Relaxed surfaces of B10Ni11Ta12 (P-6m2)

Miller indices refer to the conventional cell with roughly a = 6.4 Å, c = 10.8 Å. A slab's termination, or an adsorbate's site, needn't be the most stable one. Unless it was free, the lattice is the bulk crystal's, which may come from another functional.

A (0001) slab (20 B, 22 Ni and 24 Ta atoms), relaxed in r2SCAN with the first 33 atoms held:
66
Lattice="6.4288 0 0 -3.2144 5.5675 0 0 0 34.6056" pbc="T T F"
Ni 0 0 12.722
Ni 3.214 0.36 12.728
B 0 1.986 12.739
Ni 1.919 2.604 12.728
Ni 4.51 2.604 12.728
B -1.495 4.575 12.739
B 1.495 4.575 12.739
Ta 1.5 0.866 14.555
Ta 4.928 0.866 14.555
Ta 0 3.712 14.555
Ta 3.214 3.835 14.555
Ni 0 0 16.389
Ni 3.214 0.36 16.383
B 0 1.986 16.372
Ni 1.919 2.604 16.383
Ni 4.51 2.604 16.383
B -1.495 4.575 16.372
B 1.495 4.575 16.372
Ta 1.485 0.857 18.24
Ta 4.944 0.857 18.24
Ta 0 3.712 18.217
Ta 3.214 3.853 18.24
B 0 0 19.939
Ni 3.214 0.306 19.939
B 0 1.794 19.939
Ni 1.872 2.631 19.939
Ni 4.557 2.631 19.939
B -1.661 4.67 19.939
B 1.661 4.67 19.939
Ta 1.485 0.857 21.638
Ta 4.944 0.857 21.638
Ta 3.214 3.853 21.638
Ta 0 3.712 21.661
Ta 1.379 0.796 7.515
Ta 5.05 0.796 7.515
Ta 3.214 3.975 7.515
Ta 0 3.712 7.744
Ni 3.214 0.339 9.116
Ni 1.9 2.614 9.116
Ni 4.528 2.614 9.116
B 0 0 9.224
B 0 1.78 9.205
B -1.673 4.678 9.205
B 1.673 4.678 9.205
Ta 1.493 0.862 10.879
Ta 4.935 0.862 10.879
Ta 0 3.712 10.883
Ta 3.214 3.843 10.879
B 0 1.969 23.439
B -1.509 4.583 23.439
B 1.509 4.583 23.439
Ni 3.214 0.341 23.531
Ni 1.902 2.613 23.531
Ni 4.526 2.613 23.531
Ni 0 0 23.565
Ta 1.534 0.886 25.419
Ta 4.895 0.886 25.419
Ta 0 3.712 25.353
Ta 3.214 3.796 25.419
B 0 1.907 26.85
B -1.563 4.614 26.85
B 1.563 4.614 26.85
Ni 3.214 0.299 27.199
Ni 1.866 2.634 27.199
Ni 4.562 2.634 27.199
Ni 0 0 27.398

A (10-10) slab (20 B, 22 Ni and 24 Ta atoms), relaxed in r2SCAN with the first 27 atoms held:
66
Lattice="6.4288 0 0 0 10.7668 0 0 0 25.8434" pbc="T T F"
Ta 3.214 1.699 10.959
Ta 3.214 5.383 10.977
Ta 3.214 9.068 10.959
Ta 0 1.722 11.1
Ta 0 5.383 11.1
Ta 0 9.045 11.1
Ni 1.872 0 12.181
Ni 4.557 0 12.181
Ni 1.919 3.556 12.208
Ni 4.51 3.556 12.208
Ni 1.919 7.211 12.208
Ni 4.51 7.211 12.208
B 0 3.567 12.826
B 0 7.2 12.826
B 0 0 13.018
Ta 1.5 5.383 13.945
Ta 4.928 5.383 13.945
Ta 1.485 1.699 13.954
Ta 4.944 1.699 13.954
Ta 1.485 9.068 13.954
Ta 4.944 9.068 13.954
Ni 3.214 0 14.506
Ni 3.214 3.556 14.452
Ni 3.214 7.211 14.452
B 0 0 14.812
Ni 0 3.55 14.812
Ni 0 7.217 14.812
B 3.214 0 7.594
Ta 1.71 1.587 8.436
Ta 4.719 1.587 8.436
Ta 1.71 9.18 8.436
Ta 4.719 9.18 8.436
Ta 1.593 5.383 8.566
Ta 4.836 5.383 8.566
Ni 3.214 3.56 8.866
Ni 3.214 7.207 8.866
Ni 0 3.507 8.976
Ni 0 7.26 8.976
Ni 0 0 9.066
B 3.214 0 9.313
B 1.675 0 10.19
B 4.754 0 10.19
B 1.612 3.518 10.203
B 4.817 3.518 10.203
B 1.612 7.249 10.203
B 4.817 7.249 10.203
B 1.56 0 15.7
B 4.868 0 15.7
B 1.691 3.622 15.793
B 4.738 3.622 15.793
B 1.691 7.145 15.793
B 4.738 7.145 15.793
Ta 3.214 1.761 16.473
Ta 3.214 9.006 16.473
Ta 0 1.608 16.58
Ta 0 5.383 16.645
Ta 3.214 5.383 16.589
Ta 0 9.159 16.58
Ni 1.805 0 17.744
Ni 4.624 0 17.744
Ni 1.359 3.464 17.752
Ni 5.07 3.464 17.752
Ni 1.359 7.303 17.752
Ni 5.07 7.303 17.752
B 3.214 3.447 18.08
B 3.214 7.319 18.08

A (10-11) slab (30 B, 33 Ni and 36 Ta atoms), relaxed in r2SCAN with the first 39 atoms held:
99
Lattice="6.4288 0 0 3.2144 12.1211 0 0 0 29.3522" pbc="T T F"
Ta 6.429 7.684 11.842
B 4.934 9.719 11.923
B 7.924 9.719 11.923
Ni 1.872 5.658 12.011
Ni 4.557 5.658 12.011
Ni 3.214 1.456 12.395
Ni 6.429 1.296 12.718
Ta 1.485 3.334 12.806
Ta 4.944 3.334 12.806
B 6.429 5.273 12.755
Ta 3.214 10.993 13.414
Ta 6.429 10.936 13.524
B 1.72 0.825 13.592
B 4.709 0.825 13.592
Ni 4.51 8.804 13.669
Ni 8.347 8.804 13.669
Ni 3.214 4.59 14.076
B 6.429 8.53 14.223
B 6.429 4.449 14.348
Ta 4.944 6.352 14.367
Ta 7.914 6.352 14.367
Ta 6.429 2.152 15.091
B 1.554 4.037 15.145
B 4.875 4.037 15.145
Ta 3.214 2.067 15.206
Ni 4.51 12.05 15.347
Ni 8.347 12.05 15.347
Ni 3.214 7.773 15.662
B 6.429 11.757 15.891
Ni 6.429 7.602 15.979
Ta 4.928 9.629 16.051
Ta 7.929 9.629 16.051
Ta 6.429 5.171 16.652
Ta 3.214 5.126 16.788
B 4.709 7.162 16.869
B 8.148 7.162 16.869
Ni 1.342 3.1 16.957
Ni 5.087 3.1 16.957
Ni 3.214 11.019 17.341
Ni 3.214 3.843 7.42
Ni 6.429 3.911 7.597
B 3.214 7.71 7.891
Ta 1.725 5.924 7.958
Ta 4.704 5.924 7.958
Ta 3.214 1.616 8.537
B 1.622 3.587 8.661
B 4.806 3.587 8.661
Ta 6.429 1.649 8.839
Ni 5.165 11.503 8.864
Ni 7.693 11.503 8.864
Ni 6.429 7.032 9.243
B 3.214 11.553 9.233
Ta 4.718 8.758 9.294
Ta 8.14 8.758 9.294
B 3.214 6.964 9.447
Ta 3.214 4.712 10.101
Ta 6.429 4.586 10.333
B 4.749 6.601 10.253
B 8.108 6.601 10.253
Ni 1.948 2.52 10.409
Ni 4.481 2.52 10.409
Ni 3.214 10.224 10.716
Ni 6.429 10.263 10.712
B 6.429 2.244 11.018
Ta 1.514 0.075 11.126
Ta 4.914 0.075 11.126
Ta 3.214 7.814 11.689
Ta 1.752 0.75 17.706
Ta 4.676 0.75 17.706
B 3.214 2.696 17.679
Ni 6.429 10.848 17.659
Ta 3.214 8.346 18.437
Ta 6.429 8.46 18.465
B 4.74 10.306 18.504
B 8.118 10.306 18.504
Ni 5.111 6.238 18.643
Ni 7.747 6.238 18.643
Ni 6.429 2.027 18.904
B 3.214 1.832 19.285
Ta 1.763 3.792 19.318
Ta 4.666 3.792 19.318
B 3.214 5.862 19.338
Ta 3.214 11.508 19.922
B 1.653 1.355 20.001
B 4.776 1.355 20.001
Ta 6.429 11.646 20.089
Ni 5.023 9.506 20.38
Ni 7.834 9.506 20.38
Ni 6.429 5.078 20.828
Ta 4.611 7.046 20.9
Ta 8.247 7.046 20.9
B 3.214 8.868 20.896
Ni 3.214 4.965 21.279
Ta 6.429 2.412 21.424
Ta 3.214 2.385 21.537
B 1.541 4.058 21.672
B 4.888 4.058 21.672
Ni 1.407 0.282 21.808
Ni 5.021 0.282 21.808

A (11-20) slab (40 B, 44 Ni and 48 Ta atoms), relaxed in r2SCAN with the first 48 atoms held:
132
Lattice="10.7668 0 0 0 11.135 0 0 0 27.6507" pbc="T T F"
B 0 0 12.218
Ni 3.55 0 12.218
Ni 7.217 0 12.218
Ta 1.699 1.715 12.218
Ta 5.383 1.733 12.218
Ta 9.068 1.715 12.218
Ni 3.556 5.208 12.218
Ni 7.211 5.208 12.218
Ni 0 5.262 12.218
Ta 1.722 7.423 12.218
Ta 5.383 7.423 12.218
Ta 9.045 7.423 12.218
B 3.567 9.149 12.218
B 7.2 9.149 12.218
B 0 9.341 12.218
Ni 3.556 2.964 13.514
Ni 7.211 2.964 13.514
Ni 0 2.937 13.56
B 3.567 6.56 13.713
B 7.2 6.56 13.713
Ta 1.699 10.278 13.703
Ta 5.383 10.269 13.719
Ta 9.068 10.278 13.703
B 0 0.897 13.772
B 3.567 0.993 13.938
B 7.2 0.993 13.938
Ta 1.699 4.71 13.948
Ta 5.383 4.701 13.932
Ta 9.068 4.71 13.948
B 0 6.465 13.879
Ni 0 8.504 14.09
Ni 3.556 8.531 14.137
Ni 7.211 8.531 14.137
Ta 1.722 1.856 15.433
Ta 5.383 1.856 15.433
Ta 9.045 1.856 15.433
B 3.567 3.582 15.433
B 7.2 3.582 15.433
B 0 3.773 15.433
B 0 5.568 15.433
Ni 3.55 5.568 15.433
Ni 7.217 5.568 15.433
Ta 1.699 7.282 15.433
Ta 5.383 7.3 15.433
Ta 9.068 7.282 15.433
Ni 0 10.829 15.433
Ni 3.556 10.775 15.433
Ni 7.211 10.775 15.433
B 0 6.231 7.46
Ta 5.383 4.224 7.578
Ni 0 8.462 7.586
B 3.532 2.812 7.702
B 7.234 2.812 7.702
Ta 1.643 4.477 7.654
Ta 9.124 4.477 7.654
Ni 1.961 9.574 8.388
Ni 8.806 9.574 8.388
Ni 3.62 5.715 8.654
Ni 7.147 5.715 8.654
Ni 0 10.886 8.816
B 0 3.63 9.025
B 0 5.428 9.024
Ta 1.609 7.161 8.952
Ta 9.158 7.161 8.952
Ni 3.72 10.939 8.958
Ni 7.047 10.939 8.958
B 3.598 3.71 9.138
B 7.169 3.71 9.138
Ta 5.383 7.337 9.133
Ta 1.904 1.948 9.196
Ta 5.383 1.948 9.188
Ta 8.863 1.948 9.196
Ni 3.525 8.516 10.282
Ni 7.242 8.516 10.282
Ni 0 8.444 10.393
Ta 1.781 4.722 10.494
Ta 8.986 4.722 10.494
Ta 5.383 4.795 10.465
B 0 6.407 10.545
B 0 0.922 10.611
B 3.594 1.034 10.565
B 7.173 1.034 10.565
B 3.559 6.507 10.597
B 7.208 6.507 10.597
Ta 1.681 10.305 10.68
Ta 5.383 10.297 10.666
Ta 9.086 10.305 10.68
Ni 0 2.984 10.934
Ni 3.594 3.029 11.028
Ni 7.173 3.029 11.028
Ni 3.594 8.596 16.623
Ni 7.173 8.596 16.623
Ni 0 8.551 16.717
Ta 1.681 4.738 16.971
Ta 5.383 4.73 16.984
Ta 9.086 4.738 16.971
B 0 6.49 17.04
B 0 0.84 17.105
B 3.559 0.939 17.054
B 7.208 0.939 17.054
B 3.594 6.601 17.085
B 7.173 6.601 17.085
Ta 1.781 10.289 17.156
Ta 8.986 10.289 17.156
Ta 5.383 10.362 17.186
Ni 0 2.876 17.258
Ni 3.525 2.948 17.368
Ni 7.242 2.948 17.368
Ta 5.383 1.77 18.517
Ta 1.904 7.516 18.455
Ta 5.383 7.515 18.463
Ta 8.863 7.516 18.455
B 3.598 9.278 18.513
B 7.169 9.278 18.513
B 0 9.197 18.626
B 0 10.996 18.627
Ta 1.609 1.594 18.699
Ta 9.158 1.594 18.699
Ni 3.72 5.371 18.693
Ni 7.047 5.371 18.693
Ni 0 5.318 18.835
Ni 3.62 0.147 18.996
Ni 7.147 0.147 18.996
Ni 1.961 4.007 19.263
Ni 8.806 4.007 19.263
B 3.532 8.379 19.949
B 7.234 8.379 19.949
Ta 1.643 10.044 19.997
Ta 9.124 10.044 19.997
Ni 0 2.894 20.064
Ta 5.383 9.792 20.072
B 0 0.664 20.191

A (20-23) slab (50 B, 55 Ni and 60 Ta atoms), relaxed in r2SCAN with the first 45 atoms held:
165
Lattice="6.4288 0 0 3.2144 27.2519 0 0 0 24.8007" pbc="T T F"
B 6.429 15.414 10.598
B 3.214 24.463 10.571
B 3.214 6.195 10.736
B 1.72 10.718 10.725
B 4.709 10.718 10.725
B 4.768 19.878 10.663
B 8.089 19.878 10.663
B 1.495 1.668 10.752
B 4.934 1.668 10.752
Ni 6.429 23.458 11.849
Ni 6.429 5.283 11.912
Ni 3.214 14.426 11.89
Ni 3.214 23.232 12.13
B 3.214 5.095 12.153
Ni 6.429 14.21 12.177
Ni 1.919 0.469 12.316
Ni 4.51 0.469 12.316
Ni 1.296 9.501 12.275
Ni 5.133 9.501 12.275
Ni 4.557 18.627 12.274
Ni 8.301 18.627 12.274
Ta 6.429 11.699 12.423
Ta 3.214 20.719 12.35
Ta 3.214 2.702 12.467
Ta 1.73 6.963 12.517
Ta 4.699 6.963 12.517
Ta 3.214 11.624 12.52
Ta 6.429 20.651 12.476
Ta 6.429 2.597 12.565
Ta 4.944 16.198 12.634
Ta 7.914 16.198 12.634
Ta 4.715 25.212 12.569
Ta 8.143 25.212 12.569
B 6.429 0.082 12.798
B 3.214 9.131 12.771
B 1.661 4.545 12.862
B 4.768 4.545 12.862
B 6.429 18.115 12.935
B 4.934 22.637 12.925
B 7.924 22.637 12.925
B 1.72 13.588 12.951
B 4.709 13.588 12.951
Ni 6.429 8.125 14.049
Ni 3.214 17.203 14.111
Ni 6.429 26.345 14.089
Ni 6.429 26.83 7.345
Ni 3.214 17.713 7.408
Ni 3.214 26.616 7.537
Ni 3.214 8.496 7.554
Ni 6.429 17.721 7.612
B 6.429 8.681 7.854
Ni 5.186 22.255 7.923
Ni 7.672 22.255 7.923
Ta 6.429 6.227 7.996
Ni 1.971 13.048 8.026
Ni 4.458 13.048 8.026
Ta 6.429 24.447 7.997
Ni 1.247 3.939 8.086
Ni 5.182 3.939 8.086
Ta 3.214 15.31 8.096
Ta 1.584 1.27 8.176
Ta 4.844 1.27 8.176
Ta 1.57 10.302 8.161
Ta 4.859 10.302 8.161
B 3.214 3.825 8.315
Ta 4.706 19.646 8.271
Ta 8.151 19.646 8.271
Ta 3.214 24.086 8.335
Ta 3.214 6.075 8.426
B 1.485 7.996 8.431
B 4.944 7.996 8.431
B 6.429 12.938 8.356
Ta 6.429 15.217 8.386
B 3.214 21.59 8.481
B 4.813 17.19 8.569
B 8.045 17.19 8.569
B 4.831 26.177 8.556
B 8.026 26.177 8.556
Ni 3.214 2.341 9.679
Ni 6.429 2.429 9.724
Ni 6.429 11.422 9.68
Ni 3.214 11.492 9.671
Ni 6.429 20.557 9.727
B 3.214 20.469 9.94
Ni 1.297 6.708 10.031
Ni 5.132 6.708 10.031
Ni 1.952 15.857 10.114
Ni 4.477 15.857 10.114
Ni 5.156 24.864 10.065
Ni 7.702 24.864 10.065
Ta 6.429 8.881 10.237
Ta 3.214 18.094 10.187
Ta 6.429 27.072 10.179
Ta 3.214 8.735 10.305
Ta 4.71 22.277 10.3
Ta 8.148 22.277 10.3
Ta 4.917 13.319 10.389
Ta 7.941 13.319 10.389
Ta 6.429 17.921 10.389
Ta 3.214 26.929 10.38
Ta 1.728 4.253 10.466
Ta 4.701 4.253 10.466
Ni 3.214 7.917 14.324
B 6.429 17.014 14.372
Ni 3.214 26.101 14.444
Ni 1.865 3.275 14.505
Ni 4.564 3.275 14.505
Ni 5.11 12.355 14.535
Ni 7.747 12.355 14.535
Ni 4.529 21.406 14.501
Ni 8.329 21.406 14.501
Ta 6.429 5.272 14.618
Ta 3.214 5.4 14.609
Ta 6.429 23.496 14.626
Ta 3.214 14.451 14.663
Ta 6.429 14.587 14.719
Ta 4.956 18.897 14.727
Ta 7.901 18.897 14.727
Ta 3.214 23.604 14.665
Ta 1.469 0.841 14.752
Ta 4.96 0.841 14.752
Ta 1.73 9.88 14.79
Ta 4.698 9.88 14.79
B 4.888 16.407 15.032
B 7.969 16.407 15.032
B 6.429 2.713 15.146
B 1.535 7.192 15.07
B 4.894 7.192 15.07
B 6.429 20.948 15.118
B 4.947 25.437 15.079
B 7.91 25.437 15.079
B 3.214 11.854 15.167
Ni 3.214 1.827 16.418
Ni 3.214 19.951 16.436
Ni 6.429 10.788 16.532
B 6.429 1.565 16.716
Ni 1.835 5.934 16.717
Ni 4.594 5.934 16.717
Ta 6.429 7.986 16.667
Ni 5.045 15.141 16.749
Ni 7.813 15.141 16.749
Ta 3.214 17.103 16.657
Ta 6.429 17.257 16.744
Ni 4.584 24.327 16.716
Ni 8.273 24.327 16.716
Ta 6.429 26.473 16.737
Ta 3.214 8.086 16.819
Ta 1.401 3.475 16.896
Ta 5.028 3.475 16.896
Ni 3.214 10.64 16.922
Ta 1.813 12.721 16.905
Ta 4.616 12.721 16.905
Ni 6.429 19.788 16.872
Ta 5.05 21.877 16.854
Ta 7.807 21.877 16.854
Ta 3.214 26.482 16.935
B 1.567 0.866 17.073
B 4.862 0.866 17.073
B 6.429 5.306 17.124
B 1.528 9.633 17.138
B 4.901 9.633 17.138
B 4.721 18.796 17.095
B 8.137 18.796 17.095
B 3.214 14.505 17.183
B 6.429 23.767 17.152

A (10-12) slab (30 B, 33 Ni and 36 Ta atoms), relaxed in r2SCAN with the first 39 atoms held:
99
Lattice="6.4288 0 0 0 15.4891 0 0 0 26.4045" pbc="T T F"
B 1.72 9.25 11.201
B 4.709 9.25 11.201
Ta 1.5 11.849 11.214
Ta 4.928 11.849 11.214
Ni 1.919 14.369 11.32
Ni 4.51 14.369 11.32
Ni 0 3.702 11.604
B 0 13.916 11.742
Ta 3.214 1.068 11.787
B 3.214 3.482 11.817
Ta 0 0.951 11.869
B 1.661 2.837 12.44
B 4.768 2.837 12.44
Ta 1.73 5.279 12.442
Ta 4.699 5.279 12.442
Ni 1.296 7.826 12.563
Ni 5.133 7.826 12.563
Ni 3.214 12.755 12.88
B 3.214 7.389 13
Ta 0 9.981 13.021
Ta 3.214 9.892 13.107
Ni 0 12.501 13.135
B 1.72 11.775 13.812
B 4.709 11.775 13.812
Ni 1.872 1.371 13.858
Ni 4.557 1.371 13.858
Ta 1.485 14.404 13.869
Ta 4.944 14.404 13.869
Ni 0 6.212 14.123
Ta 3.214 3.43 14.23
Ta 0 3.345 14.344
B 0 0.769 14.439
Ni 3.214 5.949 14.368
B 1.495 5.247 15.071
B 4.934 5.247 15.071
Ta 1.714 7.847 15.084
Ta 4.715 7.847 15.084
Ni 1.296 10.366 15.19
Ni 5.133 10.366 15.19
Ni 1.254 2.902 7.631
Ni 5.175 2.902 7.631
Ni 3.214 7.499 7.739
B 3.214 2.849 7.998
Ta 0 5.079 7.986
B 0 7.603 8.074
Ta 3.214 5.04 8.326
B 1.48 6.857 8.559
B 4.948 6.857 8.559
Ta 1.579 9.169 8.582
Ta 4.85 9.169 8.582
Ni 3.214 1.01 8.815
Ni 1.952 11.869 8.829
Ni 4.477 11.869 8.829
Ni 0 1.138 8.95
B 0 11.798 9.185
Ta 3.214 14.057 9.287
Ta 0 14.051 9.534
B 1.633 0.403 9.976
B 4.796 0.403 9.976
Ta 1.735 2.86 9.967
Ta 4.694 2.86 9.967
Ni 1.306 5.397 10
Ni 5.122 5.397 10
Ni 0 10.081 10.236
Ni 3.214 10.155 10.258
Ta 3.214 7.353 10.531
Ta 0 7.513 10.464
B 3.214 4.782 10.63
Ni 3.214 15.231 15.437
Ta 3.214 12.412 15.64
B 3.214 9.789 15.731
Ta 0 12.549 15.727
B 0 14.971 15.705
Ta 1.45 1.285 16.327
Ta 4.979 1.285 16.327
B 1.549 14.295 16.275
B 4.88 14.295 16.275
Ni 1.884 3.803 16.396
Ni 4.545 3.803 16.396
Ta 0 5.798 16.844
B 0 3.216 16.949
Ni 0 8.602 16.901
Ta 3.214 5.942 17.025
Ni 3.214 8.402 17.296
B 1.513 7.465 17.464
B 4.915 7.465 17.464
Ta 1.806 10.417 17.593
Ta 4.622 10.417 17.593
Ni 1.388 12.831 17.806
Ni 5.041 12.831 17.806
Ni 3.214 2.161 18.048
Ta 3.214 14.805 17.974
B 3.214 12.136 18.134
Ta 0 14.923 18.118
Ni 0 1.913 18.625
B 1.729 0.922 18.663
B 4.699 0.922 18.663
Ta 1.491 3.799 18.712
Ta 4.938 3.799 18.712

A (20-21) slab (40 B, 44 Ni and 48 Ta atoms), relaxed in r2SCAN with the first 58 atoms held:
132
Lattice="6.4288 0 0 3.2144 22.2417 0 0 0 27.5656" pbc="T T F"
Ta 1.73 10.89 11.477
Ta 4.699 10.89 11.477
Ni 6.429 9.107 11.586
B 3.214 16.498 11.762
B 3.214 9.03 11.882
B 1.495 5.328 11.95
B 4.934 5.328 11.95
Ni 5.087 20.113 12.03
Ni 7.771 20.113 12.03
Ta 3.214 3.385 12.212
Ta 6.429 3.354 12.331
Ni 6.429 12.563 12.424
Ta 4.715 14.459 12.391
Ta 8.143 14.459 12.391
B 1.661 8.806 12.751
B 4.768 8.806 12.751
Ni 3.214 12.467 12.771
B 3.214 19.903 12.84
Ni 1.919 1.307 12.946
Ni 4.51 1.307 12.946
Ta 3.214 6.956 13.117
Ta 6.429 6.899 13.248
Ni 6.429 16.102 13.339
Ta 4.699 18.024 13.322
Ta 8.158 18.024 13.322
B 6.429 1.163 13.548
B 4.934 12.235 13.736
B 7.924 12.235 13.736
Ni 3.214 16.018 13.689
Ni 1.919 4.846 13.861
Ni 4.51 4.846 13.861
Ta 3.214 10.246 13.967
Ta 6.429 10.233 14.11
Ta 4.699 21.314 14.173
Ta 8.158 21.314 14.173
Ni 6.429 19.531 14.281
B 6.429 4.68 14.457
B 4.934 15.752 14.646
B 7.924 15.752 14.646
B 3.214 19.454 14.577
Ni 1.872 8.295 14.725
Ni 4.557 8.295 14.725
Ta 3.214 13.809 14.907
Ta 6.429 13.778 15.026
Ni 3.214 0.746 15.119
Ta 1.5 2.642 15.086
Ta 4.928 2.642 15.086
B 4.768 19.23 15.446
B 8.089 19.23 15.446
Ni 6.429 0.65 15.466
B 6.429 8.086 15.535
Ni 1.919 11.731 15.641
Ni 4.51 11.731 15.641
Ta 3.214 17.38 15.812
Ta 6.429 17.323 15.943
Ni 3.214 4.284 16.034
Ta 1.485 6.206 16.017
Ta 4.944 6.206 16.017
B 6.429 21.265 7.603
Ni 6.429 17.384 7.939
Ta 4.946 19.519 8.032
Ta 7.912 19.519 8.032
Ni 3.214 17.406 8.137
Ta 1.705 0.343 8.801
Ta 4.724 0.343 8.801
Ni 3.214 20.855 9.05
B 4.826 17.353 9.216
B 8.032 17.353 9.216
B 6.429 20.845 9.266
Ta 6.429 15.445 9.461
Ni 3.214 2.165 9.702
Ni 6.429 2.075 9.808
Ta 3.214 15.379 9.825
Ta 1.606 3.999 9.873
Ta 4.823 3.999 9.873
B 4.894 20.641 10.126
B 7.964 20.641 10.126
B 3.214 9.466 10.244
Ni 5.196 13.348 10.312
Ni 7.662 13.348 10.312
Ta 6.429 18.764 10.375
Ta 3.214 18.678 10.623
Ni 3.214 5.69 10.67
Ni 6.429 5.721 10.705
Ta 1.71 7.715 10.673
Ta 4.718 7.715 10.673
B 3.214 13.24 10.814
B 1.608 1.797 10.991
B 4.821 1.797 10.991
Ni 5.164 16.677 11.148
Ni 7.693 16.677 11.148
Ta 6.429 22.152 11.258
Ta 3.214 22.053 11.479
B 1.686 0.452 16.435
B 4.742 0.452 16.435
B 6.429 11.567 16.399
Ni 6.429 4.189 16.451
Ni 4.597 15.334 16.594
Ni 8.26 15.334 16.594
Ta 6.429 20.722 16.628
Ta 3.214 20.577 16.683
Ni 3.214 7.763 16.854
Ta 1.449 9.548 16.863
Ta 4.98 9.548 16.863
B 6.429 14.891 17.236
B 1.714 3.819 17.296
B 4.714 3.819 17.296
B 6.429 7.642 17.276
Ni 4.973 18.76 17.451
Ni 7.885 18.76 17.451
Ta 3.214 1.918 17.642
Ta 6.429 1.91 17.702
Ta 5.035 13.072 17.656
Ta 7.823 13.072 17.656
Ni 3.214 11.173 17.998
B 1.568 7.38 18.081
B 4.86 7.38 18.081
Ni 4.58 22.027 18.304
Ni 8.278 22.027 18.304
Ta 3.214 5.518 18.407
Ni 6.429 11.16 18.497
Ta 6.429 5.663 18.608
B 6.429 21.912 18.63
B 1.677 10.394 19.077
B 4.752 10.394 19.077
Ni 1.357 3.559 19.217
Ni 5.072 3.559 19.217
Ta 3.214 8.75 19.236
Ta 6.429 8.717 19.344
B 3.214 3.458 19.522
Ni 1.821 6.756 20.094
Ni 4.608 6.756 20.094
